Relaxed structures from a DFT study of the Si vacancy at the Si core of the Frank partial of vacancy type in SiC (P63mc)

They can include metastable forms and reference structures, such as a clean host or a free molecule. Learned potentials proposed many of the starting structures, and made any amorphous part.

The defect in the dipole's cell (C360Si359), relaxed in r2SCAN:
719
Lattice="15.9459 -19.0004 0.0069 16.0182 19.0004 0.1043 0 0 12.3107" pbc="T T T"
C 15.933 -9.076 0.033
C 14.192 -6.493 0.05
Si 21.265 -10.88 0.05
C 21.252 -8.991 0.061
Si 19.472 -8.432 0.053
Si 24.796 -8.028 0.08
C 19.479 -6.544 0.075
C 24.794 -6.155 0.086
Si 15.977 -5.932 0.068
Si 21.234 -5.86 0.082
Si 26.512 -5.25 0.084
C 16.025 -4.061 0.102
C 21.25 -3.995 0.102
C 10.706 -3.713 0.065
Si 17.789 -3.438 0.108
Si 12.545 -3.339 0.1
Si 22.986 -3.302 0.083
C 26.476 -3.32 0.085
C 17.865 -1.565 0.137
Si 16.126 -0.935 0.149
Si 21.357 -0.903 0.145
C 8.991 2.866 0.12
C 19.489 3.426 0.126
Si 21.24 4.003 0.102
Si 16.031 4.059 0.136
C 10.69 5.609 0.115
Si 7.119 5.75 0.069
C 16.01 5.933 0.111
Si 12.458 6.38 0.115
Si 17.771 6.573 0.096
C 7.128 7.659 0.07
C 12.467 8.26 0.096
Si 10.659 8.691 0.091
Si 15.991 9.082 0.086
C 10.661 10.576 0.079
C 12.689 -1.513 0.18
Si 10.979 -0.87 0.231
C 16.121 0.931 0.17
Si 14.387 1.552 0.193
Si 19.551 1.557 0.196
C 14.293 3.412 0.152
Si 10.735 3.749 0.151
C 11.045 0.918 0.288
C 21.306 0.933 0.274
Si 9.224 1.025 0.396
Si 6.356 0.23 1.226
C 7.997 -3.322 1.407
Si 4.457 -2.308 1.424
C 4.494 -0.358 1.353
Si 0.782 0.326 1.445
C 16.785 -16.752 1.477
C 18.62 -14.199 1.524
C 13.227 -14.045 1.503
Si 15.028 -13.491 1.518
C 15.038 -11.573 1.546
C 9.729 -11.115 1.512
Si 13.278 -10.834 1.538
C 7.942 -8.399 1.496
Si 11.509 -8.158 1.538
C 6.163 -5.68 1.477
Si 7.968 -5.23 1.461
C 2.627 -2.902 1.456
C 25.043 0.629 1.479
C 6.352 2.287 1.482
C 27.36 2.521 1.549
Si 2.667 2.878 1.474
Si 23.87 3.791 1.501
Si 20.408 -13.515 1.552
C 20.402 -11.584 1.579
Si 18.608 -10.994 1.566
C 18.598 -9.093 1.585
C 13.261 -8.94 1.556
C 23.924 -8.736 1.614
Si 16.828 -8.457 1.578
Si 22.119 -8.293 1.605
C 16.842 -6.567 1.604
C 22.118 -6.422 1.621
C 11.515 -6.274 1.555
Si 18.607 -5.935 1.616
Si 13.335 -5.837 1.59
Si 23.862 -5.68 1.623
C 18.642 -4.062 1.642
C 13.394 -3.987 1.635
C 23.839 -3.849 1.631
Si 15.177 -3.419 1.646
Si 20.392 -3.402 1.644
Si 9.815 -3.014 1.608
Si 25.483 -2.914 1.62
C 29.091 -2.912 1.606
Si 24.177 -1.032 1.615
C 30.867 -0.301 1.575
Si 27.081 0.587 1.573
Si 29.185 3.023 1.579
Si 8.04 3.31 1.633
C 22.074 3.4 1.641
C 8.031 5.222 1.62
C 23.931 5.636 1.561
C 18.64 5.935 1.638
Si 25.749 5.984 1.591
Si 9.778 6.103 1.646
Si 15.125 6.54 1.648
Si 20.415 6.509 1.619
C 9.797 7.989 1.632
Si 7.982 8.383 1.612
C 15.121 8.428 1.629
C 20.418 8.389 1.608
Si 23.994 8.708 1.6
Si 13.327 8.95 1.631
Si 18.655 9.077 1.616
C 13.314 10.852 1.617
C 18.641 10.976 1.605
Si 11.505 11.318 1.619
Si 22.201 11.408 1.598
Si 16.857 11.636 1.608
C 11.485 13.24 1.62
C 16.84 13.558 1.595
Si 13.209 14.105 1.607
Si 18.638 14.173 1.584
Si 14.958 16.761 1.582
C 15.274 -1.554 1.688
C 20.477 -1.543 1.666
Si 13.547 -0.916 1.716
Si 18.719 -0.936 1.676
C 13.569 0.927 1.746
C 18.68 0.929 1.709
Si 16.949 1.564 1.705
C 11.68 3.323 1.701
C 16.892 3.441 1.677
Si 13.41 3.993 1.688
Si 18.636 4.061 1.662
C 13.372 5.845 1.657
C 9.949 -1.181 1.799
Si 11.829 1.508 1.802
Si 22.212 1.579 1.828
C 8.765 -0.07 2.046
C 24.148 1.547 2.316
C 7.283 -0.561 2.612
Si 7.18 -2.513 2.902
Si 3.567 0.306 2.924
C 24.646 2.863 2.949
C 14.05 -16.684 3.01
Si 15.881 -16.095 3.019
Si 12.36 -13.329 3.046
Si 8.844 -7.861 3.036
C 8.83 -5.959 3.017
Si 5.312 -4.952 3.009
C 5.345 -3.006 2.972
C 1.719 -0.324 2.967
C 3.59 2.238 3.004
Si 5.407 2.91 3.03
C 15.916 -14.171 3.051
Si 17.715 -13.554 3.066
C 17.717 -11.635 3.096
C 12.368 -11.409 3.069
Si 15.942 -10.969 3.088
Si 21.266 -10.878 3.127
Si 10.628 -10.588 3.058
C 15.934 -9.074 3.109
C 21.253 -8.987 3.137
C 10.595 -8.693 3.069
Si 14.175 -8.372 3.1
Si 19.474 -8.429 3.131
C 14.192 -6.493 3.126
Si 15.978 -5.931 3.145
Si 10.657 -5.578 3.093
C 10.706 -3.713 3.143
Si 28.13 -2.302 3.147
C 27.973 -0.233 3.135
Si 29.941 0.374 3.118
Si 26.504 3.25 3.075
C 5.385 4.874 3.083
C 26.564 5.186 3.13
Si 7.119 5.751 3.146
Si 23.079 6.296 3.121
C 7.128 7.66 3.147
C 23.08 8.178 3.138
Si 21.324 8.944 3.146
C 21.304 10.838 3.139
Si 19.539 11.583 3.14
C 14.144 13.504 3.141
C 19.528 13.504 3.125
Si 15.927 14.192 3.132
C 15.9 16.122 3.115
Si 17.726 16.751 3.097
Si 24.795 -8.021 3.155
C 19.482 -6.539 3.153
C 24.794 -6.144 3.16
Si 21.237 -5.851 3.162
Si 26.504 -5.226 3.165
C 16.026 -4.06 3.179
C 21.254 -3.982 3.181
Si 17.789 -3.437 3.185
Si 12.545 -3.339 3.178
Si 22.989 -3.271 3.176
C 26.458 -3.277 3.171
C 17.868 -1.563 3.216
C 23.129 -1.365 3.17
Si 16.128 -0.935 3.228
Si 21.328 -0.905 3.202
Si 19.521 1.559 3.24
C 8.991 2.866 3.197
C 14.294 3.412 3.231
C 19.485 3.426 3.201
Si 10.735 3.749 3.229
Si 21.239 3.998 3.183
Si 16.032 4.059 3.216
C 10.689 5.609 3.193
C 16.01 5.933 3.19
C 21.273 5.851 3.162
Si 12.457 6.381 3.192
Si 17.771 6.572 3.177
C 12.466 8.262 3.174
C 17.768 8.464 3.159
Si 10.658 8.693 3.168
Si 15.99 9.082 3.164
C 10.659 10.578 3.155
C 15.972 10.986 3.15
Si 14.172 11.562 3.152
C 12.689 -1.513 3.257
Si 10.979 -0.871 3.308
C 16.128 0.931 3.254
C 21.251 0.923 3.258
Si 14.391 1.551 3.275
C 11.044 0.918 3.366
Si 9.224 1.025 3.474
Si 6.356 0.23 4.303
C 4.494 -0.357 4.429
Si 7.968 -5.23 4.538
C 7.997 -3.322 4.485
C 2.628 -2.902 4.532
Si 4.457 -2.307 4.501
Si 0.795 0.327 4.516
C 16.79 -16.749 4.554
C 18.621 -14.197 4.601
C 13.244 -14.028 4.581
Si 15.038 -13.48 4.593
Si 20.409 -13.515 4.628
C 15.043 -11.566 4.621
C 9.721 -11.135 4.59
Si 18.608 -10.993 4.642
Si 13.278 -10.837 4.611
C 13.261 -8.942 4.63
C 7.943 -8.403 4.573
Si 11.51 -8.159 4.613
C 11.516 -6.274 4.632
C 6.163 -5.681 4.554
C 30.901 -0.299 4.64
C 6.352 2.287 4.559
C 27.419 2.569 4.624
Si 2.67 2.88 4.552
Si 23.882 3.649 4.575
C 23.936 5.543 4.63
C 20.403 -11.584 4.656
C 18.597 -9.094 4.661
C 23.924 -8.736 4.688
Si 16.828 -8.457 4.655
Si 22.12 -8.291 4.681
C 16.841 -6.568 4.681
C 22.122 -6.417 4.698
Si 18.606 -5.935 4.694
Si 13.335 -5.837 4.667
Si 23.871 -5.67 4.698
C 18.64 -4.062 4.72
C 13.394 -3.987 4.712
C 23.851 -3.833 4.709
Si 15.178 -3.42 4.723
Si 20.39 -3.4 4.725
Si 9.815 -3.014 4.685
C 29.107 -2.919 4.672
Si 25.47 -2.843 4.715
Si 29.219 3.05 4.651
Si 8.04 3.31 4.71
C 22.083 3.319 4.711
Si 18.643 4.054 4.744
C 8.031 5.222 4.697
C 13.371 5.845 4.735
C 18.641 5.929 4.718
Si 25.739 5.955 4.669
Si 9.778 6.103 4.724
Si 15.125 6.54 4.726
Si 20.417 6.501 4.702
C 9.797 7.989 4.709
Si 7.982 8.383 4.688
C 15.121 8.427 4.707
C 20.417 8.383 4.688
Si 23.994 8.703 4.676
Si 13.327 8.95 4.709
Si 18.656 9.075 4.694
C 13.315 10.852 4.693
C 18.641 10.974 4.682
Si 11.507 11.317 4.691
Si 22.202 11.407 4.675
Si 16.857 11.635 4.685
C 11.49 13.238 4.684
C 16.84 13.558 4.672
Si 13.215 14.102 4.678
Si 18.638 14.173 4.66
Si 14.972 16.762 4.653
C 15.274 -1.555 4.766
C 20.481 -1.536 4.753
Si 13.548 -0.916 4.794
Si 18.724 -0.937 4.759
Si 24.037 -0.914 4.783
Si 27.268 0.627 4.76
C 13.57 0.926 4.825
C 18.714 0.929 4.794
Si 22.114 1.477 4.789
Si 16.968 1.562 4.79
C 11.68 3.323 4.779
C 16.898 3.439 4.757
Si 13.411 3.993 4.766
C 9.949 -1.181 4.877
Si 11.829 1.508 4.88
C 8.764 -0.07 5.123
C 7.283 -0.561 5.689
Si 25.035 0.978 5.801
C 5.345 -3.006 6.05
Si 7.179 -2.513 5.979
C 1.724 -0.322 6.045
Si 3.569 0.306 6.003
C 14.061 -16.685 6.09
Si 15.886 -16.092 6.1
C 15.92 -14.168 6.128
Si 17.718 -13.552 6.144
Si 12.379 -13.312 6.123
C 12.376 -11.399 6.148
Si 10.629 -10.59 6.132
C 10.595 -8.695 6.143
Si 8.844 -7.861 6.111
C 8.83 -5.959 6.094
Si 5.312 -4.951 6.087
C 3.591 2.239 6.082
Si 5.408 2.91 6.107
C 24.725 2.884 6.069
C 17.719 -11.634 6.174
Si 15.943 -10.968 6.166
Si 21.266 -10.88 6.203
C 15.934 -9.074 6.187
C 21.252 -8.99 6.212
Si 14.175 -8.373 6.176
Si 19.471 -8.434 6.208
Si 24.797 -8.027 6.227
C 14.192 -6.494 6.203
C 19.475 -6.548 6.23
C 24.798 -6.153 6.231
Si 15.977 -5.932 6.223
Si 21.227 -5.866 6.24
Si 10.658 -5.578 6.17
Si 26.515 -5.234 6.226
C 10.706 -3.713 6.22
C 26.487 -3.29 6.227
Si 28.18 -2.317 6.219
C 28.172 -0.268 6.217
Si 30.01 0.358 6.197
Si 26.562 3.3 6.17
C 5.386 4.875 6.16
C 26.593 5.216 6.212
Si 7.119 5.751 6.224
C 21.282 5.825 6.232
Si 23.085 6.278 6.181
C 7.128 7.66 6.224
C 23.081 8.167 6.206
C 17.767 8.463 6.236
Si 10.659 8.691 6.245
Si 21.326 8.941 6.22
Si 15.991 9.081 6.242
C 10.662 10.575 6.23
C 21.305 10.836 6.215
C 15.973 10.985 6.228
Si 14.173 11.56 6.229
Si 19.539 11.582 6.217
C 14.146 13.502 6.217
C 19.528 13.504 6.202
Si 15.928 14.192 6.209
C 15.905 16.121 6.193
Si 17.729 16.752 6.175
C 16.025 -4.061 6.257
C 21.236 -4.006 6.261
Si 17.788 -3.438 6.264
Si 12.545 -3.339 6.255
Si 22.971 -3.331 6.257
C 17.867 -1.564 6.296
C 12.689 -1.513 6.335
C 23.08 -1.472 6.294
Si 16.129 -0.936 6.306
Si 21.331 -0.931 6.318
C 16.132 0.93 6.33
Si 19.577 1.55 6.336
C 8.99 2.866 6.275
C 14.295 3.411 6.309
C 19.501 3.414 6.283
Si 10.734 3.749 6.306
Si 21.261 3.962 6.264
Si 16.034 4.058 6.293
C 10.689 5.609 6.27
C 16.01 5.932 6.267
Si 12.457 6.38 6.27
Si 17.771 6.57 6.254
C 12.467 8.26 6.252
Si 10.979 -0.871 6.386
C 11.044 0.918 6.444
C 21.351 0.907 6.386
Si 14.394 1.551 6.351
Si 9.224 1.025 6.552
Si 6.356 0.23 7.382
C 4.493 -0.357 7.508
C 16.793 -16.75 7.634
C 7.942 -8.402 7.647
C 6.163 -5.68 7.631
Si 7.968 -5.23 7.615
C 7.997 -3.322 7.562
C 2.627 -2.901 7.611
Si 4.457 -2.307 7.58
Si 0.806 0.326 7.603
C 25.382 0.353 7.568
C 6.351 2.287 7.638
Si 2.671 2.881 7.631
C 18.622 -14.197 7.679
C 13.238 -14.042 7.658
Si 15.035 -13.488 7.67
Si 20.41 -13.515 7.707
C 15.042 -11.571 7.698
C 20.403 -11.584 7.733
C 9.727 -11.12 7.67
Si 18.608 -10.995 7.721
Si 13.283 -10.83 7.69
C 18.597 -9.096 7.74
C 13.263 -8.937 7.707
Si 16.827 -8.458 7.734
Si 11.51 -8.157 7.688
C 11.516 -6.273 7.708
Si 13.335 -5.837 7.744
Si 24.218 -1.132 7.748
C 30.929 -0.302 7.734
Si 27.268 0.493 7.72
C 27.387 2.502 7.717
Si 29.203 3.023 7.736
Si 23.902 3.712 7.659
C 23.946 5.584 7.698
Si 25.754 5.978 7.747
Si 23.994 8.704 7.747
Si 18.638 14.173 7.739
Si 14.983 16.759 7.736
C 23.925 -8.74 7.766
Si 22.116 -8.304 7.76
C 16.839 -6.569 7.759
C 22.112 -6.439 7.775
Si 18.604 -5.938 7.772
Si 23.862 -5.719 7.778
C 18.637 -4.065 7.799
C 13.394 -3.987 7.79
C 23.837 -3.91 7.785
Si 15.178 -3.42 7.801
Si 20.385 -3.407 7.806
Si 9.815 -3.014 7.763
Si 25.486 -2.985 7.778
C 29.119 -2.931 7.757
C 15.274 -1.555 7.844
C 20.466 -1.545 7.847
Si 18.719 -0.939 7.843
Si 8.04 3.31 7.788
C 22.107 3.33 7.804
C 16.9 3.438 7.833
Si 13.411 3.992 7.843
Si 18.647 4.051 7.82
C 8.031 5.222 7.775
C 13.372 5.844 7.812
C 18.644 5.927 7.792
Si 9.778 6.102 7.801
Si 15.125 6.539 7.803
Si 20.42 6.496 7.771
C 9.798 7.988 7.786
Si 7.983 8.381 7.766
C 15.122 8.427 7.784
C 20.419 8.38 7.76
Si 13.328 8.949 7.786
Si 18.657 9.074 7.77
C 13.317 10.851 7.771
C 18.642 10.974 7.759
Si 11.508 11.312 7.766
Si 22.202 11.408 7.751
Si 16.857 11.635 7.763
C 11.491 13.233 7.759
C 16.84 13.558 7.75
Si 13.218 14.096 7.757
Si 13.548 -0.917 7.871
C 13.572 0.926 7.901
C 18.718 0.926 7.868
Si 16.972 1.562 7.862
C 11.68 3.323 7.856
C 9.949 -1.181 7.954
Si 11.83 1.507 7.957
Si 22.21 1.486 7.99
C 8.764 -0.07 8.201
C 7.283 -0.562 8.767
Si 24.513 1.241 8.958
C 5.345 -3.005 9.128
Si 7.179 -2.513 9.057
C 1.725 -0.323 9.132
Si 3.57 0.306 9.085
C 14.053 -16.693 9.171
Si 15.881 -16.097 9.177
C 15.917 -14.172 9.206
Si 17.716 -13.555 9.222
Si 12.385 -13.303 9.199
C 12.383 -11.39 9.225
Si 15.942 -10.97 9.244
Si 10.635 -10.58 9.209
C 10.597 -8.687 9.221
Si 8.844 -7.86 9.188
C 8.829 -5.958 9.171
Si 10.658 -5.578 9.247
Si 5.311 -4.951 9.164
C 3.591 2.239 9.162
Si 5.407 2.91 9.186
C 24.718 3.065 9.202
C 5.385 4.874 9.239
C 17.718 -11.636 9.252
Si 21.265 -10.883 9.283
C 15.934 -9.075 9.265
C 21.251 -8.995 9.293
Si 14.175 -8.371 9.255
Si 19.471 -8.434 9.286
Si 24.799 -8.037 9.311
C 14.192 -6.492 9.281
C 19.476 -6.547 9.308
C 24.8 -6.169 9.316
Si 15.977 -5.932 9.301
Si 21.231 -5.866 9.316
Si 26.519 -5.258 9.312
C 16.025 -4.061 9.336
C 21.244 -4 9.337
C 10.706 -3.713 9.298
Si 17.787 -3.438 9.343
Si 12.545 -3.34 9.333
Si 22.985 -3.325 9.317
C 26.493 -3.329 9.313
Si 28.168 -2.331 9.294
C 23.146 -1.432 9.308
C 28.11 -0.278 9.27
Si 29.985 0.354 9.269
Si 26.558 3.311 9.254
Si 21.257 3.979 9.337
C 26.607 5.235 9.285
C 10.689 5.609 9.348
Si 7.12 5.75 9.302
C 21.28 5.84 9.307
C 16.011 5.931 9.343
Si 23.081 6.304 9.255
Si 12.458 6.379 9.347
Si 17.772 6.57 9.329
C 7.129 7.659 9.303
C 23.079 8.184 9.281
C 12.469 8.259 9.329
C 17.768 8.463 9.313
Si 10.661 8.689 9.323
Si 21.324 8.947 9.295
Si 15.991 9.081 9.319
C 10.664 10.571 9.309
C 21.304 10.839 9.291
C 15.973 10.985 9.306
Si 14.173 11.559 9.308
Si 19.538 11.584 9.295
C 14.145 13.5 9.3
C 19.527 13.505 9.28
Si 15.928 14.191 9.29
C 15.905 16.12 9.278
Si 17.729 16.752 9.256
C 17.864 -1.564 9.377
C 12.688 -1.513 9.412
Si 16.128 -0.935 9.385
Si 21.353 -0.919 9.382
C 16.136 0.931 9.406
Si 19.552 1.549 9.422
Si 14.395 1.551 9.428
C 8.99 2.866 9.352
C 14.295 3.411 9.385
C 19.498 3.418 9.36
Si 10.734 3.749 9.383
Si 16.034 4.057 9.369
Si 10.979 -0.871 9.463
C 11.044 0.918 9.52
C 21.289 0.912 9.489
Si 9.223 1.025 9.629
Si 6.356 0.23 10.461
C 7.997 -3.322 10.64
C 4.494 -0.358 10.588
C 25.269 0.441 10.586
C 16.786 -16.752 10.713
C 13.235 -14.041 10.735
Si 15.033 -13.49 10.749
C 9.731 -11.107 10.745
C 7.942 -8.397 10.725
C 6.163 -5.679 10.709
Si 7.968 -5.23 10.693
C 2.627 -2.902 10.691
Si 4.457 -2.307 10.658
Si 0.789 0.325 10.683
C 6.352 2.287 10.716
Si 2.667 2.878 10.709
Si 23.882 3.798 10.749
C 18.619 -14.199 10.758
Si 20.408 -13.516 10.785
C 15.042 -11.572 10.777
C 20.402 -11.586 10.813
Si 18.607 -10.995 10.799
Si 13.285 -10.827 10.768
C 18.597 -9.095 10.819
C 13.263 -8.935 10.786
C 23.924 -8.741 10.847
Si 16.827 -8.458 10.812
Si 22.117 -8.302 10.837
Si 11.51 -8.155 10.768
C 16.84 -6.568 10.837
C 11.515 -6.272 10.787
Si 18.606 -5.936 10.85
Si 13.335 -5.837 10.823
Si 9.815 -3.014 10.841
C 29.104 -2.926 10.84
Si 24.219 -1.107 10.807
C 30.889 -0.305 10.815
Si 27.187 0.526 10.755
C 27.372 2.514 10.793
Si 29.192 3.023 10.812
C 23.936 5.642 10.787
Si 25.757 5.996 10.822
Si 20.417 6.507 10.846
Si 7.983 8.38 10.845
C 20.418 8.388 10.837
Si 23.994 8.711 10.826
Si 18.656 9.077 10.847
C 18.64 10.976 10.837
Si 11.508 11.309 10.849
Si 22.201 11.409 10.829
Si 16.856 11.636 10.841
C 11.491 13.226 10.848
C 16.839 13.558 10.83
Si 13.214 14.096 10.839
Si 18.637 14.173 10.817
Si 14.968 16.758 10.817
C 22.115 -6.435 10.853
Si 23.862 -5.708 10.853
C 18.642 -4.062 10.876
C 13.393 -3.987 10.868
C 23.838 -3.89 10.858
Si 15.177 -3.42 10.879
Si 20.392 -3.402 10.882
Si 25.489 -2.972 10.851
C 15.271 -1.555 10.921
C 20.486 -1.539 10.915
Si 13.546 -0.916 10.949
Si 18.728 -0.936 10.917
Si 16.965 1.563 10.946
Si 8.04 3.31 10.866
C 11.68 3.323 10.934
C 16.897 3.44 10.91
C 22.095 3.364 10.882
Si 13.41 3.993 10.92
Si 18.642 4.055 10.895
C 8.031 5.222 10.853
C 13.372 5.845 10.89
C 18.642 5.931 10.869
Si 9.778 6.103 10.879
Si 15.126 6.54 10.88
C 9.798 7.988 10.865
C 15.123 8.426 10.862
Si 13.329 8.948 10.864
C 13.317 10.849 10.85
C 9.949 -1.181 11.032
C 13.568 0.927 10.976
C 18.708 0.929 10.958
Si 11.829 1.508 11.033
Si 22.172 1.519 11.064
C 8.765 -0.07 11.278
C 7.284 -0.562 11.845
Si 24.456 1.298 12.014
Si 7.18 -2.514 12.135
C 14.038 -16.692 12.248
C 8.829 -5.958 12.249
Si 5.312 -4.951 12.242
C 5.346 -3.006 12.206
C 1.716 -0.324 12.207
Si 3.566 0.305 12.161
C 3.589 2.238 12.239
Si 15.874 -16.099 12.255
C 15.912 -14.174 12.285
Si 17.713 -13.556 12.3
Si 12.382 -13.302 12.276
C 17.716 -11.636 12.331
C 12.383 -11.39 12.301
Si 15.94 -10.971 12.323
Si 10.635 -10.579 12.289
C 10.597 -8.687 12.301
Si 14.174 -8.372 12.335
Si 8.843 -7.86 12.268
Si 10.657 -5.578 12.326
Si 5.407 2.909 12.263
C 24.702 3.108 12.257
Si 26.542 3.326 12.323
C 5.385 4.874 12.316
Si 23.074 6.323 12.342
Si 17.724 16.751 12.334
Si 28.136 -2.319 12.373
C 23.149 -1.411 12.382
C 27.984 -0.262 12.353
Si 29.934 0.361 12.351
C 26.603 5.244 12.361
C 21.273 5.857 12.385
C 23.078 8.196 12.365
C 17.768 8.465 12.391
Si 21.322 8.951 12.375
C 21.303 10.842 12.37
C 15.972 10.986 12.384
Si 14.171 11.561 12.387
Si 19.537 11.585 12.373
C 14.142 13.504 12.38
C 19.527 13.505 12.358
Si 15.925 14.192 12.368
C 15.897 16.121 12.356
